Relaxed structures: I4/mmm In(101) on P63/mmc Ti2AlN(0001)

7 cells of In(101) on 9 of Ti2AlN(0001), with [12-1] along [11-20]; the film is strained by +2.0% and +1.4% in the plane and −2.8% along its normal. The learned potential PET-MAD placed the film on the substrate, for up to three pairs of terminations. DFT then relaxed up to 6 Å on each side of the interface, with the rest of the substrate held and the rest of the film rigid, and the same atoms of each slab alone.

The strained slab of I4/mmm In(101) alone (In35), relaxed in r2SCAN+rVV10:
35
Lattice="8.9254 0 0 -4.4627 7.7296 0 0 0 24" pbc="T T F"
In 2.226 0.148 6.727
In 7.963 1.252 6.727
In 4.776 2.356 6.727
In 1.588 3.46 6.727
In -1.599 4.565 6.727
In 4.138 5.669 6.727
In 0.951 6.773 6.727
In 5.899 1.031 9.378
In 2.711 2.135 9.378
In -0.477 3.239 9.379
In 5.261 4.344 9.378
In 2.073 5.448 9.378
In -1.114 6.552 9.378
In -4.302 7.656 9.378
In 3.929 0.746 11.993
In 0.742 1.85 11.993
In 6.479 2.954 11.993
In 3.292 4.058 11.993
In 0.104 5.162 11.993
In -3.083 6.267 11.993
In 2.654 7.371 11.993
In 2.007 0.382 14.548
In 7.744 1.486 14.548
In 4.557 2.591 14.548
In 1.369 3.695 14.548
In -1.819 4.799 14.548
In 3.919 5.903 14.548
In 0.732 7.008 14.548
In 0.09 0.029 17.199
In 5.827 1.133 17.199
In 2.64 2.238 17.199
In -0.548 3.342 17.199
In 5.19 4.446 17.199
In 2.002 5.55 17.199
In -1.185 6.654 17.199
